Relaxed structures from a DFT study of these cases:
- an O vacancy with added 2 H near the interface of amorphous HfO2 on amorphous InGa3Zn2O8
- an O vacancy near the interface of amorphous HfO2 on amorphous InGa3Zn2O8

They can include metastable forms and reference structures, such as a clean host or a free molecule. Learned potentials proposed many of the starting structures, and made any amorphous part.

A periodic cell (Ga30H2Hf40In10O159Zn20, charge +4), relaxed in r2SCAN:
261
Lattice="11 0 0 0 11 0 0 0 25.96" pbc="T T T"
O 6.29 8.376 0.009
Ga 0.864 4.82 0.19
O 0.633 1.312 0.39
Ga 1.798 9.354 0.543
O 4.242 0.019 0.677
O 4.519 5.73 0.7
O 0.428 8.129 0.89
O 3.442 8.455 0.875
Zn 4.761 1.9 1.016
In 9.719 2.357 1.032
O 10.269 5.829 0.979
O 7.689 9.946 1.333
Zn 7.262 0.827 1.681
O 1.833 5.514 1.664
O 7.166 5.826 1.673
Zn 7.053 7.975 1.78
In 9.816 9.76 1.785
Zn 5.688 4.565 2.032
O 1.13 10.37 1.974
Ga 1.425 1.277 2.119
O 6.295 2.63 2.099
Ga 4.483 9.771 2.063
O 3.192 2.029 2.321
O 0.644 3.058 2.345
Ga 0.525 6.762 2.281
O 8.961 7.742 2.344
In 3.492 6.776 2.4
O 9.376 0.82 2.455
Ga 8.856 5.701 2.493
O 9.01 3.727 2.684
Zn 2.564 3.892 2.7
O 5.231 8.092 2.829
O 5.767 0.088 2.974
O 1.752 7.83 3.139
O 4.246 4.94 3.332
O 3.393 10.098 3.537
Zn 7.505 2.834 3.644
Ga 10.708 3.971 3.635
O 10.61 5.804 3.596
Zn 4.03 0.934 3.741
Ga 1.54 9.616 3.746
O 10.346 9.569 3.916
O 1.182 0.814 4.058
O 8.164 6.012 4.292
Ga 6.837 10.663 4.393
In 10.095 0.654 4.515
In 9.068 7.917 4.505
O 7.137 8.89 4.611
O 2.142 4.016 4.694
Ga 5.422 7.977 4.689
O 8.036 1.088 4.859
O 3.454 6.905 4.894
O 6.452 3.611 5.039
O 10.471 2.866 5.081
Ga 3.612 5.098 5.148
In 1.779 2.164 5.544
Ga 7.123 5.226 5.539
O 1.596 9.3 5.602
O 3.765 1.379 5.69
O 5.86 6.537 5.74
O 6.043 0.14 5.962
Ga 2.735 8.014 6.139
Zn 5.038 2.88 6.207
O 4.496 8.875 6.248
O 9.719 7.876 6.472
O 10.396 0.127 6.564
Ga 4.371 10.754 6.632
Ga 7.464 1.177 6.714
Zn 0.029 9.283 6.73
O 4.071 4.468 6.839
Ga 10.345 3.398 6.852
O 7.991 5.104 7.19
O 10.593 5.13 7.281
O 0.893 2.496 7.374
Zn 5.611 7.452 7.39
H 2.756 10.693 7.386
O 8.986 2.298 7.543
O 6.294 2.347 7.566
Ga 9.187 6.511 7.572
O 2.054 7.452 7.75
O 8.011 10.819 8.035
Ga 9.8 0.615 8.22
O 7.434 7.548 8.197
H 6.069 10.744 8.169
Zn 0.954 5.891 8.321
O 5.126 10.833 8.373
In 7.629 3.64 8.685
O 0.438 9.758 8.686
Ga 4.173 4.686 8.777
O 4.565 6.727 8.832
Ga 7.777 9.196 8.895
Ga 2.226 10.29 8.878
Zn 1.761 2.597 9.005
O 3.742 2.863 9.132
Zn 5.366 1.697 9.232
O 10.219 6.848 9.204
Ga 2.892 7.394 9.481
O 5.949 4.645 9.565
O 2.436 5.442 9.582
O 3.447 9.188 9.715
O 1.998 0.752 9.923
O 9.873 0.985 10.024
Ga 10.841 8.618 10.042
O 7.118 2.079 10.091
In 6.289 6.663 10.148
O 9.088 9.24 10.195
O 6.452 8.997 10.28
O 8.828 4.173 10.425
O 1.379 7.724 10.637
Ga 9.531 5.875 10.69
Ga 4.861 9.95 10.722
O 1.173 3.115 10.752
O 4.884 0.772 10.878
Ga 8.263 0.944 10.996
Zn 0.501 0.42 11.086
O 8.098 6.889 11.143
In 3.263 2.007 11.263
Ga 1.851 4.793 11.42
Zn 7.23 3.491 11.575
O 3.563 4.04 11.682
O 10.965 5.292 11.671
Ga 7.965 8.81 11.7
O 5.054 6.756 11.838
O 0.178 9.588 11.861
In 10.274 3.134 12.023
O 7.713 10.653 12.178
O 8.325 2.096 12.486
Ga 4.732 5.113 12.516
Ga 1.157 8.021 12.525
O 4.709 9.472 12.468
O 10.962 1.266 12.755
O 2.11 6.295 12.843
O 2.771 0.874 12.928
O 6.261 4.217 12.959
Zn 5.726 8.023 13.231
O 1.263 3.68 13.311
O 10.581 7.38 13.389
O 7.622 8.227 13.391
Zn 10.389 10.412 13.44
Zn 3.475 10.2 13.658
O 9.687 4.19 13.804
Hf 0.251 5.488 13.871
Hf 7.394 0.797 14.081
Hf 1.509 1.883 14.109
O 2.145 8.617 14.054
O 4.315 5.254 14.365
Zn 8.952 7.423 14.568
O 5.7 2.035 14.665
Hf 3.17 6.9 14.736
O 8.935 10.676 14.698
Hf 5.77 4.027 15.021
O 4.924 7.94 14.97
O 0.569 10.853 15.036
O 8.416 2.123 15.33
O 6.123 10.622 15.265
O 1.657 5.638 15.375
O 2.967 2.397 15.487
O 7.354 5.067 15.592
O 10.071 5.946 15.607
O 3.327 10.55 15.551
O 0.298 2.262 15.715
Hf 9.15 4.053 15.814
Hf 9.915 0.851 16.094
Hf 4.582 1.016 16.095
O 7.943 7.886 16.149
Hf 1.555 9.476 16.159
Hf 6.166 8.886 16.425
O 2.675 7.673 16.602
O 10.983 8.117 16.677
O 5.4 3.94 16.998
Hf 1.799 3.003 17.134
O 10.949 4.14 17.071
Hf 0.685 6.22 17.081
O 5.453 7.193 17.532
O 10.147 10.39 17.485
O 5.92 1.204 17.604
O 8.429 4.277 17.72
Hf 9.143 8.509 17.737
Hf 6.848 5.641 17.774
O 9.49 1.842 17.869
O 3.475 1.895 17.885
O 4.959 9.706 17.95
O 7.502 9.721 17.882
O 2.166 10.08 17.899
O 2.179 4.824 18.016
Hf 3.665 8.1 18.427
O 1.011 1.785 18.534
O 8.229 6.861 18.666
Hf 5.256 2.854 18.779
Hf 10.039 3.649 18.898
O 10.745 5.772 18.902
O 1.648 7.506 18.989
Hf 10.062 0.431 19.239
Hf 6.398 10.948 19.219
Hf 2.65 0.516 19.313
O 6.04 4.794 19.39
O 10.136 8.442 19.536
O 3.836 6.467 19.666
O 6.895 2.093 19.789
Hf 1.766 5.605 19.912
O 4.605 0.93 19.989
O 3.237 9.416 20.099
O 8.357 10.804 20.112
O 8.814 4.54 20.246
O 0.76 10.794 20.17
O 0.696 3.907 20.333
O 4.17 3.444 20.412
Hf 9.466 6.509 20.427
O 9.819 2.094 20.465
Hf 0.967 8.778 20.519
O 6.136 9.752 20.936
O 2.33 1.623 21.124
Hf 4.755 5.313 21.158
Hf 7.627 3.221 21.283
O 0.408 6.787 21.271
O 8.055 7.685 21.306
Hf 0.523 2.295 21.544
O 2.681 5.6 21.729
Hf 8.098 9.63 21.796
Hf 4.363 9.046 21.854
O 10.269 9.454 21.934
Hf 4.187 2.001 21.971
O 6.642 4.878 21.96
O 5.298 7.174 22.006
O 2.273 8.433 22.162
O 9.14 5.681 22.435
O 6.209 2.14 22.505
O 4.206 10.962 22.513
O 4.232 3.972 22.881
Hf 7.226 6.659 22.909
O 8.686 2.804 22.962
O 0.463 3.475 23.146
Hf 1.615 6.76 23.072
O 0.406 0.927 23.231
O 7.203 8.682 23.494
O 8.652 10.755 23.481
Hf 10.652 10.138 23.735
Hf 9.632 4.374 23.894
O 3.155 1.718 24.007
O 0.33 8.19 23.993
O 4.278 8.928 24.005
Hf 7.073 2.183 24.397
O 5.795 5.95 24.438
O 3.095 6.343 24.399
O 0.311 5.777 24.538
Hf 3.908 10.866 24.545
O 6.051 0.302 24.697
Hf 1.264 2.16 24.655
O 8.501 6.497 24.693
Hf 4.117 4.465 24.776
O 1.904 10.294 24.945
O 8.034 3.872 25.118
Hf 7.485 9.94 25.124
Hf 4.633 7.446 25.308
O 5.401 2.994 25.413
Hf 10.178 7.334 25.396
O 10.66 3.479 25.54
O 2.327 3.793 25.497
O 9.565 9.39 25.493
Zn 7.174 5.454 25.771
O 8.193 1.228 25.885

A periodic cell (Ga30H2Hf40In10O159Zn20, charge +2), relaxed in r2SCAN:
261
Lattice="11 0 0 0 11 0 0 0 25.96" pbc="T T T"
O 8.156 1.464 0.037
O 6.203 8.407 0.019
Ga 0.817 4.884 0.144
O 0.6 1.34 0.406
Ga 1.775 9.404 0.563
O 4.227 0.036 0.726
Zn 4.707 1.93 0.785
O 4.441 5.815 0.811
O 0.338 8.239 0.899
O 10.227 5.887 0.953
O 3.398 8.525 0.985
In 9.755 2.43 1.107
O 7.692 9.939 1.292
O 1.759 5.616 1.638
Zn 7.286 0.807 1.696
O 7.123 5.823 1.674
Zn 7.016 8.006 1.773
In 9.769 9.786 1.785
O 1.188 10.433 1.994
Ga 1.441 1.321 2.12
O 3.156 2.147 2.135
Zn 5.596 4.647 2.05
Ga 4.435 9.882 2.193
O 6.015 2.655 2.318
O 0.576 3.098 2.325
Ga 0.443 6.849 2.259
O 8.936 7.757 2.376
O 9.302 0.848 2.504
Zn 2.497 3.963 2.522
Ga 8.804 5.719 2.521
In 3.42 6.831 2.526
O 8.993 3.782 2.704
O 5.197 8.15 2.898
O 5.807 0.107 2.994
O 1.659 7.929 3.144
Zn 4.59 1.75 3.442
O 4.128 4.845 3.365
O 10.545 5.884 3.6
Zn 7.528 2.964 3.667
Ga 10.85 4.066 3.732
O 3.377 10.275 3.712
Ga 1.437 9.703 3.77
O 10.348 9.612 3.917
O 1.102 0.862 4.03
O 8.042 6.07 4.297
In 10.031 0.709 4.545
In 9.126 7.892 4.521
Ga 6.818 10.668 4.455
O 1.836 4.055 4.568
Ga 5.561 7.969 4.717
O 7.209 8.918 4.662
O 3.209 6.753 4.832
O 7.966 1.058 4.968
O 6.413 3.643 5.05
O 10.339 2.91 5.072
Ga 3.393 4.997 5.131
O 3.757 1.61 5.28
In 1.716 2.182 5.503
Ga 3.973 10.676 5.499
Ga 7.068 5.259 5.601
O 1.638 9.387 5.623
O 5.798 0.096 5.947
O 5.797 6.573 5.857
O 4.351 8.865 5.903
Ga 2.677 7.95 6.067
Zn 5.02 2.876 6.233
O 9.75 7.893 6.482
O 10.56 0.226 6.551
Ga 7.393 1.06 6.79
Ga 10.288 3.46 6.845
O 3.918 4.385 6.787
Zn 0.033 9.323 6.752
O 8.054 5.026 7.149
O 10.598 5.191 7.235
H 5.852 10.002 7.232
O 0.916 2.64 7.322
H 2.998 10.843 7.33
Zn 5.615 7.595 7.497
O 6.266 2.272 7.556
O 9.008 2.316 7.573
Ga 9.173 6.534 7.624
O 2.063 7.405 7.698
O 8.166 10.807 7.942
O 5.878 9.452 8.037
Ga 9.85 0.648 8.2
Zn 0.95 5.873 8.332
O 7.566 7.383 8.328
In 7.662 3.608 8.697
O 0.519 9.758 8.656
Ga 2.331 10.344 8.75
Ga 4.159 4.695 8.765
O 4.559 6.66 8.842
Ga 7.595 9.211 8.833
Zn 1.755 2.619 8.975
O 3.747 2.867 9.084
Zn 5.41 1.713 9.187
O 10.291 6.838 9.227
Ga 2.889 7.384 9.438
O 5.965 4.596 9.493
O 2.42 5.42 9.582
O 3.478 9.166 9.592
O 1.979 0.754 9.849
O 9.912 0.987 10.018
Ga 10.829 8.642 10.006
O 7.139 2.069 10.119
In 6.379 6.582 10.149
O 9.041 9.251 10.117
O 8.876 4.16 10.418
O 6.478 8.841 10.428
O 4.782 0.569 10.507
O 1.409 7.751 10.614
O 1.198 3.09 10.744
Ga 9.596 5.859 10.705
Ga 4.866 9.771 10.723
Zn 0.528 0.378 11.048
Ga 8.3 0.918 10.985
In 3.31 1.929 11.159
O 8.172 6.826 11.216
Ga 1.902 4.753 11.424
Zn 7.347 3.485 11.62
O 3.61 3.965 11.649
O 0.018 5.252 11.684
Ga 7.996 8.78 11.68
O 5.132 6.655 11.831
O 0.163 9.563 11.831
In 10.35 3.087 12.029
O 7.701 10.658 12.177
O 4.621 9.349 12.446
O 8.429 2.062 12.486
Ga 4.772 5.033 12.504
Ga 1.189 7.992 12.495
O 0.081 1.226 12.754
O 2.158 6.265 12.823
O 2.919 0.901 12.905
O 6.288 4.125 12.982
Zn 5.765 7.973 13.209
O 1.331 3.66 13.318
O 10.636 7.354 13.384
O 7.654 8.246 13.387
Zn 10.438 10.392 13.431
Zn 3.501 10.168 13.66
O 9.746 4.15 13.812
Hf 0.289 5.469 13.869
Hf 7.451 0.76 14.081
Hf 1.627 1.871 14.091
O 2.151 8.58 14.053
O 4.327 5.211 14.347
Zn 8.972 7.426 14.532
O 5.768 2 14.695
Hf 3.21 6.884 14.718
O 8.986 10.655 14.7
Hf 5.761 3.99 15.041
O 4.956 7.899 14.969
O 0.597 10.794 15.023
O 8.495 2.103 15.325
O 6.162 10.588 15.261
O 1.692 5.626 15.374
O 3.079 2.417 15.478
O 3.328 10.549 15.538
O 7.353 5.034 15.596
O 10.097 5.925 15.601
O 0.438 2.19 15.731
Hf 9.152 4.058 15.808
Hf 9.986 0.837 16.084
Hf 4.632 0.965 16.098
O 7.974 7.85 16.152
Hf 1.583 9.438 16.154
Hf 6.194 8.835 16.417
O 2.723 7.656 16.602
O 0.011 8.087 16.689
O 5.419 3.956 17.032
Hf 1.853 2.986 17.129
O 10.97 4.101 17.059
Hf 0.693 6.181 17.071
O 10.161 10.367 17.474
O 5.969 1.21 17.6
O 5.499 7.177 17.561
O 8.459 4.261 17.734
Hf 9.155 8.482 17.724
Hf 6.865 5.611 17.798
O 9.545 1.82 17.862
O 3.515 1.861 17.871
O 4.963 9.71 17.914
O 7.519 9.692 17.878
O 2.167 10.07 17.898
O 2.191 4.815 18.018
Hf 3.701 8.076 18.427
O 1.075 1.788 18.55
O 8.251 6.841 18.689
Hf 5.279 2.837 18.786
Hf 10.071 3.639 18.901
O 10.763 5.762 18.913
O 1.667 7.513 18.992
Hf 10.06 0.401 19.234
Hf 6.402 10.922 19.18
Hf 2.676 0.5 19.297
O 6.115 4.745 19.439
O 10.138 8.445 19.541
O 3.845 6.434 19.649
O 6.912 2.096 19.794
Hf 1.781 5.616 19.914
O 4.627 0.935 19.988
O 3.267 9.412 20.095
O 8.342 10.805 20.097
O 0.771 10.79 20.17
O 0.742 3.895 20.34
O 8.891 4.529 20.307
O 9.878 2.065 20.434
O 4.179 3.445 20.417
Hf 9.453 6.521 20.444
Hf 0.976 8.776 20.487
O 6.111 9.748 20.899
O 2.368 1.573 21.142
Hf 7.576 3.289 21.25
Hf 4.73 5.331 21.153
O 0.392 6.806 21.278
O 8.039 7.703 21.331
Hf 0.567 2.268 21.509
O 2.657 5.628 21.747
Hf 8.054 9.658 21.785
Hf 4.364 9.056 21.864
O 10.212 9.496 21.931
Hf 4.211 2.002 21.969
O 6.613 4.924 21.999
O 5.262 7.187 22.005
O 2.262 8.47 22.153
O 6.211 2.162 22.517
O 9.105 5.765 22.539
O 4.242 10.973 22.554
O 8.7 2.783 22.888
O 4.199 3.96 22.885
Hf 7.185 6.71 22.943
O 0.512 3.461 23.122
Hf 1.605 6.801 23.056
O 0.406 0.945 23.245
O 7.044 8.769 23.429
O 8.59 10.799 23.49
Hf 10.605 10.175 23.719
Hf 9.688 4.329 23.782
O 0.32 8.245 23.992
O 4.213 8.92 24.039
O 3.177 1.73 24.076
Hf 7.12 2.242 24.377
O 3.039 6.359 24.435
O 0.253 5.816 24.497
O 5.71 5.987 24.489
Hf 3.91 10.856 24.568
Hf 1.267 2.168 24.672
Hf 4.093 4.512 24.73
O 6.06 0.358 24.777
O 8.341 6.832 24.781
O 8.011 4.03 24.933
O 1.909 10.343 24.974
Hf 7.433 9.902 25.099
O 5.451 3.102 25.414
Hf 10.133 7.386 25.369
Hf 4.549 7.471 25.405
O 10.636 3.509 25.517
O 2.3 3.838 25.507
O 9.537 9.465 25.465
Zn 7.186 5.537 25.756

A periodic cell (Ga30H2Hf40In10O159Zn20, charge +2), relaxed in r2SCAN:
261
Lattice="11 0 0 0 11 0 0 0 25.96" pbc="T T T"
O 8.153 1.47 0.038
O 6.158 8.447 0.045
Ga 0.799 4.881 0.151
O 0.565 1.34 0.4
Ga 1.746 9.409 0.529
O 4.146 0.043 0.682
Zn 4.671 1.928 0.796
O 4.409 5.815 0.796
O 10.21 5.884 0.946
O 0.35 8.209 0.875
O 3.358 8.52 0.967
In 9.734 2.441 1.126
O 7.744 9.902 1.284
O 1.741 5.609 1.649
Zn 7.3 0.781 1.659
O 7.113 5.853 1.689
Zn 7.03 8.002 1.773
In 9.797 9.802 1.81
Zn 5.548 4.678 2.015
O 1.093 10.422 1.956
Ga 1.393 1.32 2.119
O 3.113 2.124 2.132
Ga 4.409 9.853 2.116
O 5.911 2.688 2.329
O 0.54 3.099 2.318
Ga 0.418 6.852 2.258
O 8.978 7.755 2.398
Zn 2.496 3.947 2.519
Ga 8.814 5.729 2.531
In 3.375 6.828 2.538
O 9.231 0.869 2.56
O 8.956 3.8 2.666
O 5.802 0.09 2.835
O 5.15 8.126 2.879
O 1.617 7.939 3.166
O 4.114 4.861 3.359
Zn 4.528 1.672 3.457
Zn 7.416 3.143 3.556
O 10.551 5.87 3.602
O 3.336 10.26 3.617
Ga 1.387 9.722 3.749
Ga 10.902 4.073 3.763
O 1.033 0.845 4.006
O 10.358 9.626 3.97
O 8.072 6.055 4.325
Ga 6.808 10.62 4.294
O 1.835 4.014 4.54
In 9.126 7.903 4.544
In 9.959 0.735 4.623
O 7.177 8.865 4.585
Ga 5.546 7.932 4.685
O 3.127 6.694 4.842
O 10.332 2.94 5.102
O 6.452 3.619 5.092
Ga 3.397 4.941 5.132
O 7.977 0.682 5.23
O 3.654 1.578 5.273
Ga 3.801 10.575 5.438
In 1.649 2.132 5.519
O 5.594 0.086 5.614
Ga 7.096 5.248 5.637
O 1.773 9.49 5.626
O 5.804 6.551 5.838
O 4.358 8.789 5.935
Ga 2.674 7.919 6.065
Zn 5.075 2.73 6.218
O 9.775 8.013 6.501
O 10.752 0.383 6.623
O 4.015 4.322 6.752
Zn 0.085 9.437 6.765
Ga 6.95 0.396 6.893
Ga 10.381 3.605 6.853
O 10.666 5.367 7.108
O 8.089 5.076 7.191
O 1.075 2.923 7.297
Zn 5.689 7.688 7.416
H 3.038 10.889 7.378
O 6.291 2.001 7.541
Ga 9.224 6.598 7.605
O 2.09 7.438 7.712
O 9.252 2.518 7.767
O 6.057 9.711 7.87
O 8.299 10.741 8.004
Ga 9.835 0.801 8.187
Zn 0.994 5.896 8.322
O 7.576 7.467 8.279
H 5.191 9.838 8.293
In 7.68 3.532 8.648
Ga 4.183 4.681 8.681
O 0.599 9.711 8.677
O 4.63 6.708 8.762
Ga 2.364 10.357 8.76
Ga 7.712 9.213 8.927
Zn 1.772 2.603 8.971
O 3.764 2.868 9.106
Zn 5.41 1.767 9.244
O 10.322 6.837 9.248
O 5.985 4.575 9.384
Ga 2.977 7.412 9.411
O 3.664 9.211 9.474
O 2.486 5.442 9.55
O 1.995 0.754 9.87
Ga 10.908 8.622 10.029
O 9.909 0.957 10.053
O 7.15 2.072 10.143
In 6.385 6.557 10.085
O 9.114 9.198 10.215
O 6.495 8.873 10.408
O 8.887 4.143 10.45
O 4.801 0.587 10.569
O 1.541 7.799 10.617
O 1.217 3.101 10.737
Ga 9.596 5.845 10.706
Ga 4.899 9.802 10.821
Zn 0.526 0.362 11.046
Ga 8.301 0.906 11.013
In 3.3 1.942 11.188
O 8.146 6.803 11.178
Ga 1.925 4.773 11.391
Zn 7.384 3.493 11.636
O 3.612 3.971 11.663
O 0.052 5.274 11.666
Ga 8.011 8.746 11.713
O 5.155 6.643 11.783
O 0.233 9.551 11.855
In 10.362 3.082 12.009
O 7.678 10.633 12.188
O 8.426 2.04 12.514
Ga 4.784 5.037 12.498
Ga 1.235 7.985 12.511
O 4.591 9.283 12.486
O 0.087 1.222 12.751
O 2.184 6.264 12.83
O 2.927 0.887 12.924
O 6.294 4.123 12.976
Zn 5.775 7.911 13.22
O 1.331 3.649 13.316
O 10.655 7.349 13.373
O 7.661 8.191 13.401
Zn 10.466 10.381 13.438
Zn 3.503 10.162 13.696
O 9.749 4.153 13.793
Hf 0.305 5.458 13.858
Hf 7.457 0.757 14.087
Hf 1.621 1.864 14.096
O 2.16 8.572 14.088
O 4.347 5.216 14.342
Zn 8.993 7.397 14.554
O 5.771 1.997 14.694
Hf 3.217 6.874 14.739
O 9.002 10.65 14.693
Hf 5.776 3.987 15.037
O 4.967 7.885 14.977
O 0.617 10.803 15.031
O 8.497 2.098 15.333
O 6.164 10.581 15.263
O 1.698 5.61 15.376
O 3.073 2.408 15.482
O 7.368 5.028 15.586
O 10.108 5.916 15.591
O 3.337 10.539 15.567
O 0.424 2.203 15.725
Hf 9.165 4.048 15.802
Hf 9.991 0.833 16.087
Hf 4.636 0.967 16.103
O 7.976 7.839 16.162
Hf 1.579 9.431 16.169
Hf 6.199 8.833 16.426
O 2.721 7.645 16.616
O 0.009 8.078 16.688
O 5.426 3.955 17.026
Hf 1.853 2.985 17.129
O 10.972 4.101 17.064
Hf 0.697 6.174 17.073
O 10.181 10.361 17.474
O 5.974 1.211 17.6
O 5.5 7.175 17.566
O 8.464 4.261 17.727
Hf 9.158 8.479 17.73
Hf 6.869 5.611 17.797
O 9.544 1.815 17.863
O 3.519 1.863 17.873
O 4.974 9.706 17.925
O 7.53 9.698 17.874
O 2.176 10.054 17.91
O 2.194 4.813 18.018
Hf 3.702 8.078 18.437
O 1.078 1.775 18.538
O 8.25 6.841 18.695
Hf 5.283 2.838 18.786
Hf 10.066 3.638 18.903
O 10.759 5.762 18.911
O 1.666 7.512 18.999
Hf 10.063 0.397 19.235
Hf 6.404 10.922 19.183
Hf 2.681 0.497 19.297
O 6.118 4.745 19.435
O 10.136 8.444 19.544
O 3.845 6.434 19.651
O 6.914 2.097 19.797
Hf 1.779 5.615 19.915
O 4.631 0.937 19.985
O 3.273 9.413 20.101
O 8.344 10.804 20.098
O 0.774 10.789 20.169
O 0.742 3.89 20.33
O 8.891 4.527 20.315
O 9.881 2.062 20.432
O 4.182 3.445 20.417
Hf 9.449 6.52 20.45
Hf 0.973 8.776 20.493
O 6.114 9.745 20.896
O 2.368 1.574 21.134
Hf 4.726 5.33 21.156
Hf 7.57 3.29 21.255
O 0.386 6.798 21.277
O 8.038 7.701 21.339
Hf 0.567 2.267 21.508
O 2.654 5.62 21.744
Hf 8.057 9.657 21.785
Hf 4.366 9.054 21.865
O 10.217 9.494 21.926
Hf 4.205 2.007 21.969
O 6.609 4.925 22.001
O 5.258 7.184 22.008
O 2.26 8.46 22.148
O 6.204 2.162 22.521
O 4.249 10.976 22.543
O 9.097 5.769 22.557
O 8.69 2.779 22.892
O 4.198 3.965 22.887
Hf 7.177 6.71 22.951
O 0.507 3.466 23.117
Hf 1.596 6.792 23.054
O 0.391 0.955 23.235
O 7.022 8.772 23.425
O 8.59 10.79 23.485
Hf 10.617 10.172 23.718
Hf 9.682 4.319 23.784
O 0.317 8.235 23.977
O 4.19 8.921 24.034
O 3.156 1.733 24.055
Hf 7.1 2.244 24.384
O 3.032 6.355 24.428
O 0.244 5.811 24.497
O 5.708 5.994 24.499
Hf 3.888 10.861 24.551
Hf 1.247 2.17 24.672
Hf 4.08 4.513 24.735
O 6.059 0.35 24.789
O 8.313 6.868 24.799
O 7.994 4.037 24.932
O 1.866 10.347 24.937
Hf 7.439 9.889 25.091
O 5.432 3.094 25.416
Hf 10.129 7.387 25.359
Hf 4.536 7.473 25.399
O 10.621 3.507 25.515
O 2.287 3.836 25.51
O 9.555 9.469 25.451
Zn 7.19 5.545 25.769
